Relaxed structures: amorphous Si70N30 at 2.659 g/cm³

A learned potential made each cell by melting and quenching, and DFT then relaxed it at 0 K.

A cell of the glass, at a fixed density (30 N and 70 Si atoms), relaxed in r2SCAN+rVV10:
100
Lattice="11.422 0 0 0 11.422 0 0 0 11.422" pbc="T T T"
Si 2.96 1.062 0.16
Si 9.557 3.407 0.241
Si 3.259 7.598 0.256
Si 10.27 1.135 0.421
N 5.402 9.851 0.433
Si 7.134 5.002 0.548
Si 1.464 6.114 0.602
N 7.935 6.545 0.67
Si 9.922 8.957 0.686
Si 0.239 10.45 0.773
Si 0.936 1.893 1.348
Si 4.842 11.307 1.315
Si 8.398 0.066 1.367
Si 5.174 8.311 1.354
Si 10.897 6.99 1.527
N 8.772 9.82 1.686
Si 1.13 4.181 1.967
Si 4.365 3.805 2.149
Si 10.277 4.772 2.089
Si 7.202 7.332 2.071
Si 6.596 4.486 2.708
Si 6.668 0.391 2.817
Si 1.161 10.26 2.935
Si 3.332 11.057 3.113
Si 8.158 9.223 3.195
N 7.028 6.103 3.301
Si 0.418 8.056 3.345
Si 11.018 1.551 3.548
Si 3.459 1.998 3.539
Si 3.567 5.65 3.479
Si 4.486 7.86 3.544
Si 6.936 2.487 3.866
N 6.946 10.373 3.856
Si 1.41 3.044 4.119
Si 10.4 4.112 4.378
Si 1.706 6.553 4.526
Si 10.076 9.038 4.58
Si 6.283 6.889 4.682
Si 9.04 2.31 4.762
Si 3.864 9.637 4.913
Si 0.052 11.09 4.895
Si 4.989 2.417 5.244
Si 4.572 4.738 5.425
Si 6.178 9.848 5.369
N 6.923 8.234 5.645
N 6.15 5.498 5.68
Si 0.299 5.4 5.944
N 9.685 7.976 5.88
Si 2.421 8.138 6.061
Si 1.674 2.898 6.517
Si 8.2 7.848 6.739
N 6.439 10.943 6.728
Si 11.001 7.376 6.82
N 0.876 8.535 6.811
Si 1.205 0.627 6.984
Si 8.886 1.954 7.049
Si 5.614 1.07 7.052
Si 6.687 5.246 7.293
N 3.401 7.492 7.344
Si 3.853 5.787 7.379
N 8.105 6.221 7.466
N 8.909 0.319 7.708
Si 10.962 2.759 7.798
Si 1.77 4.864 7.792
N 2.115 10.795 7.756
Si 6.935 2.931 7.905
N 8.301 9.05 7.964
Si 7.619 10.62 7.954
Si 3.648 2.571 8.083
N 4.32 0.928 8.231
Si 0.995 9.541 8.197
N 0.123 1.155 8.262
N 5.359 5.801 8.287
N 10.375 7.311 8.451
Si 10.256 0.197 8.797
N 10.873 10.019 8.766
Si 9.189 6.081 8.874
Si 3.389 8.209 8.909
Si 3.46 11.025 8.868
Si 9.702 8.803 8.987
N 4.453 9.591 9.043
N 1.832 8.759 9.444
Si 10.487 4.168 9.642
N 6.959 10.752 9.583
Si 5.372 6.465 9.879
Si 1.226 4.807 10.081
N 3.795 7.052 10.08
N 6.423 7.86 10.109
Si 5.826 9.535 10.144
Si 2.825 3.059 10.217
N 9.548 0.675 10.26
Si 6.826 2.621 10.294
N 2.759 11.163 10.47
Si 7.796 0.497 10.589
Si 8.025 7.342 10.557
N 9.134 8.678 10.596
N 5.681 5.255 11.047
Si 2.052 9.605 10.983
Si 4.816 3.711 11.177
N 7.897 3.684 11.201

A cell of the glass, at a fixed density (30 N and 70 Si atoms), relaxed in r2SCAN+rVV10:
100
Lattice="11.422 0 0 0 11.422 0 0 0 11.422" pbc="T T T"
Si 3.937 8.417 0.012
Si 3.621 11.359 0.154
Si 8.882 2.856 0.525
N 1.882 11.369 0.455
Si 10.397 6.332 0.754
Si 0.982 3.724 0.885
N 11.134 7.893 1.021
Si 7.97 4.901 1.265
N 4.788 2.725 1.406
N 0.149 5.236 1.383
Si 1.401 8.015 1.435
Si 10.054 9.252 1.41
N 4.783 5.678 1.627
N 10.75 10.869 1.71
N 4.399 11.348 1.709
N 9.025 6.139 1.837
N 4.265 8.456 1.775
N 8.894 1.955 2.011
Si 1.083 10.963 1.962
N 6.945 4.103 2.442
Si 5.173 4.151 2.359
N 2.145 6.775 2.436
Si 4.898 1.398 2.483
N 1.459 9.358 2.474
Si 9.743 0.595 2.639
Si 3.907 6.882 2.556
Si 4.431 9.937 2.744
Si 0.825 5.72 2.935
N 9.346 8.654 2.866
N 6.494 1.397 3.143
Si 7.702 2.646 3.076
N 1.434 0.607 3.274
Si 9.356 6.984 3.296
N 8.573 11.126 3.561
N 5.854 10.073 3.695
N 3.92 1.675 3.872
N 10.969 6.543 3.866
Si 6.94 11.388 3.996
N 3.284 10.212 4.1
Si 11.384 0.876 4.173
Si 3.898 3.407 4.224
Si 1.794 9.232 4.207
Si 2.814 0.457 4.345
Si 9.208 9.669 4.256
Si 1.599 4.094 4.421
N 8.297 6.797 4.689
Si 4.577 7.107 4.939
Si 8.886 3.318 5.063
Si 5.652 9.114 5.184
Si 11.288 10.186 5.226
Si 11.266 2.695 5.481
Si 7.79 8.313 5.49
Si 11.005 6.442 5.642
Si 8.876 5.554 5.838
Si 2.49 7.538 5.877
N 2.426 0.629 6.033
Si 5.262 3.882 6.078
Si 6.701 0.355 6.278
Si 1.528 5.436 6.329
Si 7.157 2.575 6.46
Si 1.789 2.1 6.777
Si 5.567 6.052 6.949
Si 5.062 10.404 7.183
Si 10.395 1.064 7.384
Si 10.693 8.114 7.372
Si 2.729 10.885 7.399
Si 0.315 10.513 7.504
Si 3.826 3.039 7.618
Si 8.516 8.844 7.607
Si 8.421 11.202 7.701
Si 7.725 5.534 7.893
Si 2.709 8.474 8.051
Si 0.314 4.732 8.285
Si 7.873 3.297 8.504
Si 10.209 2.992 8.744
Si 4.18 6.797 8.832
Si 3.744 1.104 8.864
Si 1.358 1.834 9.037
Si 3.59 4.592 9.305
Si 11.001 6.688 9.268
Si 5.662 10.075 9.537
Si 7.444 8.502 9.648
Si 11.08 10.006 9.738
Si 7.551 0.062 9.904
Si 1.224 8.224 9.898
Si 1.573 3.959 10.063
Si 8.062 6.354 10.099
Si 7.203 2.268 10.458
N 9.783 6.282 10.536
N 4.082 1.287 10.575
N 4.734 4.295 10.595
N 4.727 7.113 10.555
Si 0.63 0.428 10.706
N 4.319 9.955 10.724
Si 8.972 9.817 10.802
Si 10.881 2.47 10.994
Si 5.035 2.67 11.135
N 7.081 5.633 11.368
Si 5.339 5.717 11.386
N 2.222 8.164 11.35

A cell of the glass, at a fixed density (30 N and 70 Si atoms), relaxed in r2SCAN+rVV10:
100
Lattice="11.422 0 0 0 11.422 0 0 0 11.422" pbc="T T T"
Si 1.424 10.67 0.049
Si 6.295 11.102 0.018
Si 4.733 5.217 0.485
Si 7.531 7.635 0.501
Si 3.659 7.495 0.552
Si 7.11 5.381 0.785
Si 9.381 1.015 1.085
Si 10.348 5.127 1.186
Si 9.104 10.176 1.4
Si 5.521 2.502 1.541
Si 1.194 5.456 1.741
Si 5.575 8.102 1.716
Si 10.961 8.57 1.821
Si 1.071 2.215 1.862
Si 9.256 7.041 1.893
Si 1.915 7.627 2.077
Si 5.593 10.404 2.188
Si 1.409 11.415 2.305
N 9.041 2.156 2.392
Si 10.433 3.222 2.502
Si 4.437 4.402 2.594
N 6.224 1.679 2.957
Si 2.26 3.772 3.055
Si 7.824 5.689 3.065
Si 7.676 10.321 3.238
Si 3.554 11.253 3.195
Si 5.641 6.42 3.397
Si 7.821 1.832 3.593
Si 5.032 1.29 4.241
N 10.5 3.786 4.18
Si 11.411 8.561 4.186
N 7.626 8.917 4.238
N 8.078 0.275 4.258
Si 0.095 10.897 4.256
Si 2.277 7.89 4.353
Si 8.925 4.379 4.699
N 1.986 3.415 4.784
N 7.807 3.025 4.894
N 4.888 2.909 5.024
N 5.35 7.131 4.971
N 10.176 7.657 5.088
Si 3.157 9.934 5.097
Si 9.474 0.058 5.226
Si 0.398 3.904 5.343
Si 6.29 8.603 5.34
Si 8.757 8.58 5.517
Si 3.403 3.417 5.818
N 0.63 5.569 5.788
Si 6.38 3.258 5.874
Si 5.157 10.714 5.946
Si 2.218 6.27 5.999
N 3.615 5.153 6.171
N 9.231 5.273 6.187
Si 10.581 6.393 6.209
N 9.337 10.025 6.18
Si 5.168 6.003 6.296
Si 1.37 10.815 6.289
N 6.481 4.876 6.517
N 7.451 8.07 6.52
N 3.321 2.187 7.083
Si 9.774 1.163 7.192
N 6.303 2.209 7.249
Si 11.394 2.787 7.325
Si 7.986 5.125 7.438
N 2.243 7.277 7.425
N 0.512 9.674 7.357
Si 1.791 1.361 7.561
N 5.204 7.102 7.628
Si 10.295 10.315 7.601
N 4.964 11.254 7.679
N 10.82 7.107 7.76
Si 4.796 1.575 7.876
Si 6.786 7.744 8.045
Si 0.832 8.097 8.073
Si 7.784 2.063 8.178
N 8.412 3.699 8.341
Si 3.697 7.45 8.379
N 7.989 6.51 8.516
Si 9.603 7.073 9.049
N 3.634 9.053 9.018
Si 4.959 10.159 9.036
Si 10.033 3.568 9.086
N 6.39 9.104 9.052
N 4.629 2.201 9.496
Si 9.547 9.368 9.61
Si 1 0.879 9.828
Si 5.148 3.862 9.795
N 1.108 8.256 9.794
Si 3.578 5.674 9.916
Si 10.716 5.36 10.344
Si 10.243 1.607 10.419
Si 2.62 8.937 10.432
Si 7.806 1.289 10.48
Si 7.455 9.388 10.453
N 4.78 11.138 10.497
Si 1.597 4.827 10.853
Si 11.367 8.991 10.946
Si 4.192 1.36 10.958
Si 1.968 2.478 11.161
Si 6.943 3.351 11.265

A cell of the glass, at a fixed density (30 N and 70 Si atoms), relaxed in r2SCAN+rVV10:
100
Lattice="11.422 0 0 0 11.422 0 0 0 11.422" pbc="T T T"
Si 4.578 1.914 0.14
Si 0.214 8.459 0.101
Si 7.147 4.384 0.239
Si 2.088 2.339 0.441
Si 9.149 0.784 0.531
Si 5.864 11.372 0.631
Si 8.252 7.783 1.014
Si 8.871 5.545 1.24
Si 2.833 6.328 1.222
Si 10.14 2.731 1.378
Si 5.438 3.53 1.565
Si 2.676 10.277 1.558
Si 6.017 7.819 1.795
Si 3.643 0.903 1.971
Si 0.486 1.348 1.973
Si 4.846 9.844 2.019
Si 1.045 7.511 2.126
Si 7.53 0.383 2.202
Si 3.57 4.609 2.672
Si 9.5 8.882 2.801
Si 10.943 10.769 2.878
Si 6.82 2.388 3.156
Si 1.427 9.513 3.327
Si 0.01 5.833 3.436
Si 9.041 2.94 3.472
Si 9.172 5.23 3.524
N 5.827 7.63 3.615
Si 7.825 10.11 3.819
Si 1.427 2.003 4.012
Si 5.646 9.358 4.124
Si 3.647 1.298 4.192
Si 1.589 4.291 4.196
Si 5.001 4.72 4.43
N 8.229 6.255 4.617
Si 10.874 7.79 4.56
Si 6.507 6.408 4.679
N 9.517 1.906 4.827
Si 10.493 0.455 4.901
N 2.119 9.662 4.958
Si 5.444 2.534 5.05
N 0.626 1.105 5.329
Si 3.33 10.805 5.453
N 4.877 9.969 5.653
Si 9.188 7.004 5.89
Si 1.181 8.551 5.944
Si 8.44 10.081 6.043
N 10.052 10.743 6.202
Si 4.444 5.846 6.319
Si 9.204 2.596 6.417
Si 0.855 4.541 6.416
N 6.01 6.73 6.383
Si 2.234 6.559 6.619
N 8.268 8.339 6.631
Si 1.361 1.174 6.824
N 5.82 2.315 6.764
N 7.258 11.16 6.79
N 2.807 0.292 6.908
Si 9.923 4.85 7.071
Si 5.767 10.317 7.1
Si 7.293 1.443 7.263
N 1.171 2.861 7.536
N 0.672 9.108 7.546
Si 6.922 7.638 7.564
N 4.122 4.802 7.694
Si 10.858 10.353 7.691
Si 5.008 3.312 7.988
N 0.248 0.549 8.141
Si 10.844 2.287 8.055
N 6.1 8.98 8.141
N 2.439 6.988 8.336
N 4.967 11.053 8.423
Si 3.577 0.516 8.462
N 3.718 2.269 8.62
N 6.291 4.014 8.913
Si 1.087 7.942 8.88
N 7.395 1.523 9.012
Si 2.203 3.01 9.044
Si 3.398 5.704 9.022
N 7.398 6.796 9.04
Si 9.807 3.914 9.321
Si 9.341 9.907 9.376
Si 5.512 9.801 9.532
Si 7.595 3.128 9.696
N 2.322 4.558 9.748
N 2.57 11.139 9.654
Si 6.341 5.556 9.775
Si 0.976 0.402 9.858
Si 7.894 0.196 10.024
N 4.737 6.219 10.003
Si 10.76 6.859 10.05
Si 8.618 7.716 10.002
N 1.381 2.037 10.221
N 1.549 8.68 10.371
N 4.335 8.956 10.47
N 6.573 10.617 10.622
Si 2.816 9.763 10.691
Si 10.749 10.636 11.161
Si 10.706 4.76 11.334
Si 4.519 7.368 11.329
Si 1.683 4.648 11.416

A cell of the glass, at a fixed density (30 N and 70 Si atoms), relaxed in r2SCAN+rVV10:
100
Lattice="11.422 0 0 0 11.422 0 0 0 11.422" pbc="T T T"
Si 4.867 3.958 0.053
Si 8.949 4.506 0.167
Si 9.49 0.872 0.27
Si 6.978 0.731 0.446
Si 5.664 8.216 0.409
N 8.331 6.04 0.743
Si 1.407 10.646 0.961
Si 6.954 3.04 1.407
Si 3.425 7.12 1.432
N 8.609 3.594 1.607
Si 10.815 8.264 1.562
N 4.919 7.867 1.937
Si 8.592 9.285 1.915
Si 1.665 8.66 2.038
Si 1.183 2.365 2.09
Si 0.563 5.095 2.132
Si 8.239 6.409 2.482
Si 9.883 0.801 2.621
N 11.373 3.518 2.616
N 7.563 8.012 2.59
Si 6.402 11.325 2.63
Si 2.819 5.318 2.775
Si 0.642 0.287 2.915
Si 9.707 3.067 2.905
N 6.446 2.917 3.05
Si 3.243 3.053 2.972
Si 10.467 6.51 3.068
Si 5.955 8.353 3.241
Si 5.184 1.748 3.312
N 5.555 10.025 3.506
N 7.303 5.662 3.733
Si 8.413 10.848 3.658
Si 7.187 4.012 4.13
Si 2.152 9.254 4.289
N 8.875 3.58 4.368
N 3.038 10.745 4.558
Si 2.4 6.368 4.801
N 5.856 7.592 4.783
N 3.157 7.97 4.829
N 5.264 1.037 4.942
Si 4.738 10.773 4.887
Si 1.807 0.497 5.002
Si 2.51 2.712 5.147
Si 0.077 6.012 5.139
Si 7.234 6.66 5.224
N 6.288 3.768 5.608
N 8.507 7.824 5.658
Si 4.564 8.079 5.789
Si 8.508 9.605 5.76
N 7.887 1.606 6.046
Si 6.174 2.061 6.022
Si 9.023 2.972 5.958
Si 0.525 8.912 6.036
Si 0.627 3.828 6.068
N 10.701 2.704 6.282
N 4.917 9.709 6.278
Si 10.093 7.394 6.37
Si 6.978 4.856 6.856
Si 2.916 6.024 7.023
N 7.474 10.466 6.962
N 4.377 7.01 7.103
Si 10.345 10.097 7.08
Si 3.487 2.278 7.233
N 8.38 3.924 7.331
N 9.921 0.314 7.442
Si 8.223 0.548 7.358
Si 1.708 0.67 7.42
N 5.211 1.94 7.473
Si 6.032 9.823 7.595
Si 10.971 1.664 7.663
Si 1.248 7.457 7.73
Si 2.321 4.083 8.076
N 6.163 5.326 8.328
N 6.465 8.288 8.339
Si 10.591 6.528 8.512
Si 5.397 6.898 8.453
N 7.605 1.448 8.734
Si 8.536 3.011 8.833
Si 5.865 1.187 8.892
N 5.479 10.859 8.861
N 10.209 2.53 8.973
Si 10.05 8.959 9.139
Si 1.591 10.807 9.387
Si 7.802 8.457 9.546
Si 1.97 8.488 9.675
Si 6.455 4.824 9.992
N 7.995 3.964 10.184
Si 4.693 10.247 10.302
Si 2.528 4.283 10.405
Si 3.972 7.437 10.391
Si 10.76 2.576 10.612
Si 10.995 10.648 10.696
Si 0.054 7.531 10.761
Si 4.969 1.69 10.931
Si 2.924 0.439 11.014
Si 7.232 6.75 11.019
N 10.551 4.263 11.082
Si 1.549 2.319 11.199
Si 0.555 5.287 11.254
Si 7.284 9.889 11.368

A cell of the glass, at a fixed density (30 N and 70 Si atoms), relaxed in r2SCAN+rVV10:
100
Lattice="11.422 0 0 0 11.422 0 0 0 11.422" pbc="T T T"
N 0.132 4.02 0.024
Si 9.787 4.053 0.125
N 0.832 10.402 0.13
N 4.045 1.803 0.371
Si 5.251 7.609 0.391
N 4.346 6.123 0.749
Si 9.417 1.05 0.808
Si 9.085 6.134 0.956
Si 2.427 1.68 1.067
Si 2.262 10.104 1.084
N 9.53 2.742 1.329
N 1.655 5.979 1.256
Si 5.387 1.469 1.489
Si 0.907 4.413 1.569
Si 10.369 8.018 1.618
Si 8.691 9.719 1.731
N 1.99 3.086 2.011
N 2.224 0.218 2.082
Si 1.802 7.555 2.183
Si 6.441 8.974 2.248
N 9.198 11.372 2.203
Si 5.034 5.506 2.284
Si 7.377 5.946 2.607
Si 9.947 3.267 2.925
N 11.252 4.448 2.915
N 0.214 7.955 2.861
Si 4.98 3.217 3.023
Si 5.565 11.041 3.009
Si 2.67 3.105 3.624
Si 3.624 6.853 3.628
Si 1.554 0.048 3.701
Si 9.9 0.283 3.737
N 10.517 1.898 3.828
N 11.36 10.758 3.9
Si 8.336 4.43 4.072
Si 7.093 7.692 4.099
Si 11.304 8.99 4.255
N 1.756 1.69 4.53
Si 0.183 5.077 4.537
Si 6.65 2.951 4.584
Si 6.98 0.627 4.74
N 2.441 10.389 4.682
Si 2.479 5.236 4.757
Si 4.206 10.366 4.803
N 8.716 0.199 5.053
Si 9.146 8.241 5.07
Si 0.109 2.147 5.198
Si 9.629 5.962 5.404
Si 4.078 8.141 5.505
Si 1.805 8.99 5.627
N 0.281 3.725 5.751
Si 5.876 6.311 5.775
Si 3.152 1.444 5.876
Si 5.316 0.078 6.496
N 10.983 1.255 6.576
Si 9.342 0.593 6.665
Si 6.297 3.563 6.732
Si 2.905 5.094 7.075
Si 8.502 9.163 7.149
N 2.183 0.894 7.273
Si 4.111 3.14 7.353
Si 0.782 4.256 7.392
N 9.524 10.53 7.517
Si 10.28 5.484 7.617
Si 7.716 2.038 7.773
Si 7.131 5.655 7.806
Si 4.593 8.424 7.806
Si 6.387 9.89 7.903
Si 0.65 1.38 7.967
Si 1.235 9.17 7.973
Si 3.627 0.654 8.278
Si 8.817 3.942 8.433
Si 8.851 7.301 8.502
N 0.762 3.007 8.664
Si 10.73 10.315 8.701
Si 3.752 6.466 8.783
N 3.981 2.236 8.921
Si 3.207 9.919 9.007
N 11.358 0.424 9.202
Si 1.041 7.514 9.595
Si 5.711 5.536 9.673
Si 10.544 6.236 9.824
Si 7.183 2.834 10.062
N 2.563 6.772 10.062
N 8.754 3.676 10.19
N 10.06 9.663 10.152
Si 6.414 10.495 10.24
N 5.729 3.858 10.315
Si 1.24 3.237 10.359
Si 4.179 2.984 10.469
Si 8.007 7.21 10.642
N 2.788 4.069 10.713
N 6.319 6.864 10.667
Si 0.133 0.481 10.945
Si 8.453 9.462 10.872
N 1.399 1.657 11.101
Si 11.371 8.957 11.119
Si 4.228 9.612 11.091
Si 7.162 1 11.389
Si 2.843 5.717 11.405
